Relaxed structures from a DFT study of one Ne atom on free-standing monolayer h-BN with a four-atom hole (one N and its three neighbours) whose 6 rim atoms are replaced by O

They can include metastable forms, forms that only their symmetry keeps from distorting, and reference structures, such as a clean host or a free molecule. Many lattices were held, and may come from another functional. Learned potentials proposed many of the starting structures, and made any amorphous part.

A sheet (33 B, 29 N, 1 Ne and 6 O atoms), relaxed in r2SCAN+rVV10:
69
Lattice="14.9898 0 0 -7.4949 12.9816 0 0 0 14" pbc="T T F"
B 3.712 0.671 6.142
N 3.686 2.128 6.144
N 6.232 2.162 6.15
O -1.202 2.253 6.147
O 1.203 2.253 6.142
B 0.001 2.92 6.147
B 2.437 2.879 6.145
B 4.96 2.864 6.148
N 2.491 4.326 6.149
N 4.988 4.316 6.15
N -4.993 8.662 6.149
B -3.736 9.368 6.15
B 8.77 9.432 6.146
O -6.144 10.814 6.138
N -3.722 10.804 6.148
B -4.966 11.522 6.141
B -2.485 11.534 6.149
O -4.942 12.897 6.136
N -2.503 12.976 6.147
N 7.495 0.002 6.153
B 6.241 0.72 6.15
B 8.75 0.72 6.155
B 11.279 0.671 6.157
N 11.306 2.128 6.155
N 8.759 2.162 6.154
B 7.496 2.882 6.152
B 10.031 2.864 6.154
B 12.554 2.879 6.151
N -2.49 4.326 6.153
N 7.496 4.327 6.152
N 10.003 4.316 6.153
N 0.001 4.356 6.152
B 3.744 5.045 6.15
B 8.747 5.05 6.152
B 11.247 5.045 6.153
B -1.25 5.062 6.153
B 1.251 5.062 6.151
B 6.244 5.05 6.151
N -1.25 6.498 6.153
N 1.251 6.498 6.153
N 3.75 6.49 6.153
N 6.252 6.505 6.152
N 8.739 6.505 6.152
N 11.241 6.49 6.152
B -2.499 7.211 6.153
B 0.001 7.216 6.154
B 2.5 7.212 6.154
B 4.999 7.218 6.154
B 9.992 7.218 6.151
B 7.496 7.255 6.152
N -2.492 8.65 6.152
N 2.493 8.65 6.156
N 0 8.655 6.154
N 4.995 8.662 6.156
N 7.495 8.727 6.15
B -1.246 9.374 6.153
B 1.247 9.374 6.155
B 3.737 9.368 6.157
B 6.221 9.432 6.154
N -1.242 10.816 6.152
N 1.243 10.816 6.156
N 3.723 10.804 6.159
O 6.145 10.814 6.157
B 0 11.541 6.154
B 2.486 11.534 6.158
B 4.967 11.522 6.158
O 4.943 12.896 6.158
N 2.504 12.976 6.158
Ne 0.017 0.001 7.864

A sheet (33 B, 29 N, 1 Ne and 6 O atoms), relaxed in r2SCAN+rVV10:
69
Lattice="14.9898 0 0 -7.4949 12.9816 0 0 0 14" pbc="T T F"
Ne 7.483 12.976 6.134
N 7.495 0.002 7.856
B 3.712 0.671 7.861
B 6.241 0.72 7.857
B 8.75 0.72 7.858
B 11.279 0.671 7.86
N 3.686 2.128 7.862
N 11.306 2.128 7.861
N 6.232 2.162 7.859
N 8.759 2.162 7.859
O -1.202 2.253 7.865
O 1.203 2.253 7.866
B 0.001 2.92 7.862
B 2.437 2.879 7.862
B 4.96 2.864 7.86
B 7.496 2.882 7.86
B 10.031 2.864 7.86
B 12.554 2.879 7.861
N -2.49 4.326 7.858
N 2.491 4.326 7.859
N 4.988 4.316 7.86
N 7.496 4.327 7.86
N 10.003 4.316 7.859
N 0.001 4.356 7.857
B 3.744 5.045 7.858
B 11.247 5.045 7.857
B -1.25 5.062 7.856
B 1.251 5.062 7.856
B 6.244 5.05 7.86
B 8.747 5.05 7.859
N -1.25 6.498 7.853
N 1.251 6.498 7.854
N 3.75 6.49 7.857
N 6.252 6.505 7.859
N 8.739 6.505 7.858
N 11.241 6.49 7.855
B -2.499 7.212 7.853
B 0.001 7.216 7.852
B 2.5 7.212 7.855
B 4.999 7.218 7.857
B 9.992 7.218 7.856
B 7.496 7.255 7.859
N -2.492 8.65 7.851
N 2.493 8.65 7.853
N -4.993 8.662 7.855
N 0.001 8.655 7.851
N 4.995 8.662 7.857
N 7.496 8.727 7.86
B -3.736 9.368 7.853
B -1.246 9.374 7.851
B 1.247 9.374 7.852
B 3.737 9.368 7.855
B 6.221 9.432 7.859
B 8.77 9.433 7.859
O -6.144 10.814 7.863
N -3.722 10.804 7.852
N -1.242 10.816 7.852
N 1.243 10.816 7.853
N 3.723 10.804 7.855
O 6.145 10.814 7.861
B -4.966 11.522 7.859
B -2.485 11.534 7.853
B 0.001 11.541 7.854
B 2.486 11.534 7.855
B 4.967 11.522 7.859
O -4.942 12.897 7.864
O 4.943 12.896 7.861
N -2.503 12.976 7.857
N 2.504 12.976 7.858
